Relaxed point defects in Ge2SeS (Pmc21)

Each is one defect in a periodic cell, named by the atoms that it adds and removes. Nearby atoms may have rearranged, and its site needn't be the most stable one. Unless it was free, the lattice is the bulk crystal's, which may come from another functional.

S in place of one Ge atom (Ge23S13Se12, charge +2), loosely relaxed in r2SCAN+rVV10:
48
Lattice="-3.703 8.9973 0 -11.1091 0 0 0 -4.4986 10.7473" pbc="T T T"
Ge -11.037 5.002 0.01
Ge -7.368 4.978 0.02
Ge -3.647 4.996 0.024
Ge -12.992 6.123 2.524
Ge -5.604 6.118 2.534
Ge -5.622 1.474 2.744
Ge -1.895 1.462 2.704
Ge -9.327 6.114 2.658
Se -3.758 -1.167 2.848
Se -0.024 -1.149 2.79
Se -7.474 -1.149 2.895
Se -3.755 3.192 2.971
Se -11.071 3.23 3.227
Se -7.499 3.28 3.202
S -9.295 1.822 3.252
S -12.983 5.492 4.904
S -5.54 5.576 4.944
S -1.881 0.896 5.035
S -5.568 0.915 5.084
S -9.333 0.983 5.143
S -9.309 5.728 5.1
Ge -11.264 -0.752 5.278
Ge -7.338 -0.694 5.387
Ge -3.736 -0.674 5.369
Ge -3.715 3.966 5.399
Ge -11.114 4.196 5.79
Ge -7.445 4.259 5.799
Ge -9.27 -1.549 8.048
Ge -12.946 2.889 8.005
Ge -5.534 2.877 8.008
Ge -5.556 -1.508 8.054
Ge -1.795 -1.532 8.066
Ge -9.243 2.901 8.052
Se -11.085 -3.286 8.274
Se -7.387 -3.246 8.283
Se -3.676 -3.209 8.288
Se -11.073 1.202 8.292
Se -7.397 1.202 8.321
Se -3.672 1.183 8.299
S -12.91 3.441 10.332
S -5.503 3.447 10.335
S -9.227 -1.076 10.4
S -5.52 -1.06 10.395
S -1.788 -1.048 10.413
S -9.214 3.461 10.361
Ge -11.036 -3.977 10.715
Ge -7.358 -4.001 10.742
Ge -3.618 -4.022 10.745

S in place of one Ge atom (Ge23S13Se12, charge +1, atomic moments summing to 0.7 μB), relaxed in r2SCAN+rVV10:
48
Lattice="-3.703 8.9973 0 -11.1091 0 0 0 -4.4986 10.7473" pbc="T T T"
Ge -11.063 0.48 0.048
Ge -7.364 0.502 0.024
Ge -3.651 0.505 0.012
Ge -11.061 4.991 0.02
Ge -3.662 5.004 0.019
Ge -5.549 1.775 2.582
Ge -9.367 6.085 2.642
Ge -1.843 1.485 2.747
Ge -12.98 6.097 2.674
Se -7.191 3.732 2.769
Ge -5.628 5.923 2.818
Se -7.478 -1.129 2.905
Se -7.43 7.695 2.861
Se -3.757 7.75 2.887
Se -3.585 3.304 3.03
Se -11.06 3.155 3.214
S -9.389 1.675 3.288
S -5.604 1.059 4.924
S -9.259 5.596 5.034
S -1.911 0.88 5.062
S -12.946 5.576 5.061
S -9.436 0.883 5.186
S -5.545 5.562 5.174
Ge -3.822 -0.596 5.333
Ge -7.412 3.997 5.286
Ge -11.285 -0.793 5.364
Ge -7.336 -0.584 5.352
Ge -3.65 3.986 5.511
Ge -11.085 4.158 5.76
Ge -9.281 -1.554 8.034
Ge -5.537 -1.557 8.027
Ge -12.957 2.9 8.044
Ge -9.269 2.917 8.046
Ge -5.537 2.924 8.002
Ge -1.855 -1.596 8.06
Se -11.09 -3.283 8.346
Se -7.401 -3.256 8.291
Se -3.705 -3.296 8.305
Se -11.103 1.202 8.32
Se -7.394 1.224 8.253
Se -3.693 1.206 8.308
S -5.525 3.451 10.349
S -9.221 -1.052 10.37
S -1.829 -1.058 10.405
S -5.523 -1.039 10.363
S -12.92 3.44 10.377
S -9.241 3.457 10.38
Ge -7.374 0.522 10.701

Se in place of one Ge atom (Ge23S12Se13, charge +2), loosely relaxed in r2SCAN+rVV10:
48
Lattice="-3.703 8.9973 0 -11.1091 0 0 0 -4.4986 10.7473" pbc="T T T"
Ge -3.618 0.488 0.015
Ge -11.029 5.003 0.021
Ge -7.358 4.971 0.04
Ge -3.636 4.995 0.037
Ge -5.606 6.168 2.444
Ge -12.996 6.126 2.55
Ge -1.904 1.468 2.697
Ge -9.327 6.092 2.669
Se -3.779 -1.171 2.847
Se -11.12 -1.122 2.804
Ge -5.611 1.507 2.761
Se -7.466 -1.165 2.917
Se -3.738 3.205 2.957
Se -9.304 1.758 3.102
Se -11.151 3.265 3.175
Se -7.425 3.332 3.238
S -5.571 5.535 4.85
S -13.005 5.522 4.936
S -1.885 0.907 5.034
S -5.558 0.919 5.096
S -9.316 5.702 5.108
S -9.34 0.927 5.176
Ge -11.278 -0.762 5.299
Ge -7.341 -0.689 5.414
Ge -3.726 -0.668 5.367
Ge -3.734 3.974 5.379
Ge -11.141 4.185 5.772
Ge -7.462 4.238 5.805
Ge -12.944 2.879 8.003
Ge -5.528 2.881 8.02
Ge -9.263 -1.558 8.055
Ge -5.549 -1.511 8.062
Ge -1.792 -1.524 8.075
Ge -9.237 2.902 8.052
Se -11.084 -3.287 8.273
Se -7.383 -3.257 8.285
Se -3.667 -3.206 8.301
Se -11.066 1.201 8.298
Se -7.391 1.208 8.345
Se -3.671 1.179 8.309
S -12.907 3.441 10.328
S -9.216 -1.082 10.413
S -5.516 -1.059 10.406
S -1.778 -1.048 10.423
S -9.21 3.466 10.361
S -5.499 3.458 10.351
Ge -11.028 -3.976 10.713
Ge -7.354 -4.008 10.738

Se in place of one Ge atom (Ge23S12Se13, charge +1, atomic moments summing to 0.7 μB), loosely relaxed in r2SCAN+rVV10:
48
Lattice="-3.703 8.9973 0 -11.1091 0 0 0 -4.4986 10.7473" pbc="T T T"
Ge -7.365 0.495 0.019
Ge -3.65 0.504 0.026
Ge -11.057 4.994 0.026
Ge -3.658 5.004 0.027
Ge -11.06 0.473 0.052
Ge -5.558 1.759 2.594
Ge -9.346 6.092 2.645
Ge -1.865 1.504 2.728
Ge -12.983 6.102 2.684
Se -7.213 3.714 2.779
Ge -5.623 5.919 2.792
Se -7.471 -1.134 2.923
Se -7.425 7.712 2.876
Se -3.771 7.738 2.907
Se -3.609 3.308 3.026
Se -9.358 1.64 3.123
Se -11.121 3.22 3.153
S -5.602 1.061 4.936
S -1.907 0.905 5.048
S -9.259 5.594 5.035
S -12.952 5.576 5.071
S -9.407 0.869 5.2
S -5.546 5.554 5.157
Ge -3.81 -0.582 5.341
Ge -7.407 4.002 5.298
Ge -11.288 -0.77 5.377
Ge -7.33 -0.593 5.38
Ge -3.663 3.983 5.51
Ge -11.088 4.145 5.728
Ge -9.278 -1.564 8.041
Ge -5.535 -1.563 8.035
Ge -12.954 2.899 8.043
Ge -5.538 2.925 8.013
Ge -1.853 -1.595 8.066
Ge -9.262 2.923 8.051
Se -7.398 -3.266 8.29
Se -3.7 -3.298 8.316
Se -11.096 1.206 8.323
Se -7.394 1.225 8.267
Se -3.692 1.208 8.313
Se -11.093 -3.287 8.352
S -9.221 -1.054 10.375
S -1.825 -1.055 10.409
S -5.52 -1.043 10.369
S -12.92 3.432 10.38
S -5.522 3.448 10.361
S -9.241 3.457 10.389
Ge -7.369 0.515 10.715

Ge in place of one S atom (Ge25S11Se12, charge -2), loosely relaxed in r2SCAN+rVV10:
48
Lattice="-3.703 8.9973 0 -11.1091 0 0 0 -4.4986 10.7473" pbc="T T T"
Ge -7.366 5.072 0.027
Ge -3.7 0.43 0.075
Ge -7.292 0.472 0.062
Ge -11.038 5.027 0.069
Ge -3.647 5.029 0.093
Ge -11.018 0.509 0.185
Ge -9.303 1.61 2.618
Ge -5.582 1.602 2.602
Ge -1.879 1.563 2.667
Ge -9.323 6.03 2.731
Se -7.408 3.351 2.806
Ge -5.523 6.047 2.756
Ge -13.026 6.121 2.826
Se -11.186 3.313 2.862
Se -3.715 3.291 2.872
Se -7.453 7.706 3.007
Se -7.42 -1.257 3.112
Se -11.148 -1.163 3.13
S -5.521 1.092 4.986
S -1.931 1.086 5.042
S -5.564 5.419 5.017
Ge -9.25 1.296 5.093
S -9.272 5.344 5.065
S -13.001 5.462 5.105
Ge -7.532 3.698 5.308
Ge -3.741 -0.465 5.423
Ge -11.057 3.763 5.362
Ge -3.737 3.915 5.362
Ge -7.411 -0.373 5.546
Ge -11.117 -0.35 5.562
Ge -9.27 2.819 7.787
Ge -9.264 -1.588 7.986
Ge -5.546 -1.576 8.033
Ge -1.854 -1.589 8.044
Ge -12.978 2.967 8.097
Ge -5.544 2.998 8.095
Se -7.397 -3.257 8.342
Se -11.15 1.215 8.335
Se -7.344 1.226 8.279
Se -11.091 -3.276 8.417
Se -3.692 -3.314 8.375
Se -3.695 1.264 8.355
S -9.218 -0.985 10.339
S -9.21 3.401 10.304
S -5.527 -0.988 10.409
S -1.816 -1.019 10.402
S -5.533 3.424 10.457
S -12.905 3.462 10.459

Ge in place of one S atom (Ge25S11Se12, charge -1, atomic moments summing to 0.6 μB), relaxed in r2SCAN+rVV10:
48
Lattice="-3.703 8.9973 0 -11.1091 0 0 0 -4.4986 10.7473" pbc="T T T"
Ge -11.049 4.99 0.028
Ge -7.347 5.006 0.026
Ge -3.658 0.478 0.108
Ge -11.053 0.566 0.073
Ge -7.386 0.553 0.064
Ge -3.63 4.986 0.061
Ge -1.883 1.548 2.649
Ge -5.581 1.573 2.604
Ge -9.304 1.665 2.559
Se -11.186 3.328 2.787
Se -7.414 3.344 2.774
Se -3.722 3.28 2.849
Ge -13.012 6.12 2.843
Ge -9.323 6.069 2.772
Ge -5.533 6.066 2.781
Se -3.743 -1.27 3.05
Se -11.146 -1.195 3.209
Se -7.437 -1.229 3.182
S -5.521 1.131 4.995
S -1.926 1.131 5.041
Ge -9.257 1.22 5.014
S -5.604 5.359 5.043
S -9.271 5.35 5.073
S -12.976 5.384 5.106
Ge -11.053 3.733 5.273
Ge -7.532 3.694 5.259
Ge -3.746 3.838 5.345
Ge -3.731 -0.418 5.457
Ge -7.377 -0.361 5.61
Ge -11.156 -0.338 5.631
Ge -9.255 -1.618 7.926
Ge -5.528 -1.632 8.006
Ge -1.869 -1.633 7.966
Ge -12.973 2.973 8.093
Ge -9.242 3.016 8.113
Ge -5.526 3.01 8.122
Se -11.095 -3.309 8.312
Se -7.394 -3.311 8.318
Se -11.094 1.281 8.337
Se -7.371 1.294 8.325
Se -3.688 1.257 8.349
Se -3.689 -3.384 8.374
S -1.801 -1.051 10.321
S -9.218 -1.022 10.277
S -5.515 -1.037 10.368
S -5.497 3.446 10.487
S -12.936 3.493 10.45
S -9.249 3.453 10.475

Ge in place of one Se atom (Ge25S12Se11, charge -2), loosely relaxed in r2SCAN+rVV10:
48
Lattice="-3.703 8.9973 0 -11.1091 0 0 0 -4.4986 10.7473" pbc="T T T"
Ge -11.015 0.491 0.051
Ge -7.355 4.952 0.082
Ge -3.646 4.956 0.128
Ge -13.064 6.133 2.639
Ge -9.316 6.075 2.635
Ge -5.529 6.167 2.616
Ge -5.595 1.581 2.653
Ge -9.329 1.514 2.757
Ge -1.875 1.509 2.78
Se -7.459 -1.205 2.935
Se -3.755 -1.192 2.915
Se -7.467 3.266 2.914
Se -3.737 3.265 2.942
Se -0.035 -1.194 3.011
Se -11.157 3.233 3.027
S -5.581 0.998 5.01
S -12.989 5.5 5.014
S -9.275 5.508 4.997
S -5.597 5.536 4.967
S -9.182 1.071 5.13
S -1.978 1.073 5.134
Ge -3.722 -0.551 5.382
Ge -7.429 -0.537 5.404
Ge -7.419 3.957 5.388
Ge -3.746 3.982 5.43
Ge -11.15 3.981 5.476
Ge -11.106 -0.234 6.162
Ge -5.539 -1.52 8.046
Ge -12.948 2.828 7.958
Ge -9.261 2.857 7.974
Ge -9.29 -1.551 8.056
Ge -1.799 -1.495 8.126
Ge -5.545 2.865 8.064
Se -7.384 -3.261 8.23
Ge -11.093 1.206 8.241
Se -11.11 -3.25 8.326
Se -3.659 -3.205 8.292
Se -7.374 1.188 8.367
Se -3.712 1.173 8.397
S -12.909 3.459 10.306
S -9.207 3.493 10.317
S -9.198 -1.106 10.393
S -5.529 -1.096 10.432
S -5.523 3.491 10.384
S -1.815 -1.092 10.464
Ge -11.027 0.486 10.63
Ge -7.35 -3.993 10.682
Ge -3.664 -3.942 10.734

Ge in place of one Se atom (Ge25S12Se11, charge -1, atomic moments summing to 0.6 μB), loosely relaxed in r2SCAN+rVV10:
48
Lattice="-3.703 8.9973 0 -11.1091 0 0 0 -4.4986 10.7473" pbc="T T T"
Ge -3.639 0.561 0.019
Ge -11.025 0.495 0.069
Ge -7.359 4.957 0.105
Ge -3.645 4.969 0.118
Ge -13.056 6.144 2.637
Ge -9.319 6.103 2.638
Ge -5.531 6.15 2.625
Ge -9.322 1.502 2.749
Ge -5.589 1.568 2.678
Ge -1.872 1.513 2.762
Se -7.46 -1.187 2.943
Se -3.745 -1.2 2.925
Se -7.462 3.253 2.916
Se -0.04 -1.196 3.01
Se -11.146 3.231 2.986
Se -3.73 3.259 2.95
S -5.574 1.004 5.033
S -12.967 5.496 4.994
S -9.277 5.502 4.973
S -5.582 5.519 4.974
S -9.196 1.071 5.124
S -1.96 1.063 5.115
Ge -3.724 -0.556 5.397
Ge -7.43 -0.536 5.414
Ge -11.14 3.954 5.42
Ge -7.416 3.953 5.37
Ge -3.722 3.977 5.416
Ge -11.116 -0.249 6.085
Ge -9.278 -1.575 8.036
Ge -5.549 -1.548 8.038
Ge -12.977 2.832 8.014
Ge -1.82 -1.543 8.093
Ge -9.251 2.822 8.087
Ge -5.543 2.913 8.061
Ge -11.119 1.218 8.176
Se -11.108 -3.259 8.33
Se -7.391 -3.283 8.253
Se -3.68 -3.242 8.29
Se -7.366 1.224 8.371
Se -3.723 1.205 8.375
S -12.908 3.465 10.325
S -9.228 -1.068 10.387
S -5.524 -1.079 10.411
S -1.804 -1.067 10.441
S -9.207 3.502 10.366
S -5.519 3.482 10.394
Ge -11.05 0.523 10.646
Ge -7.355 -3.971 10.713
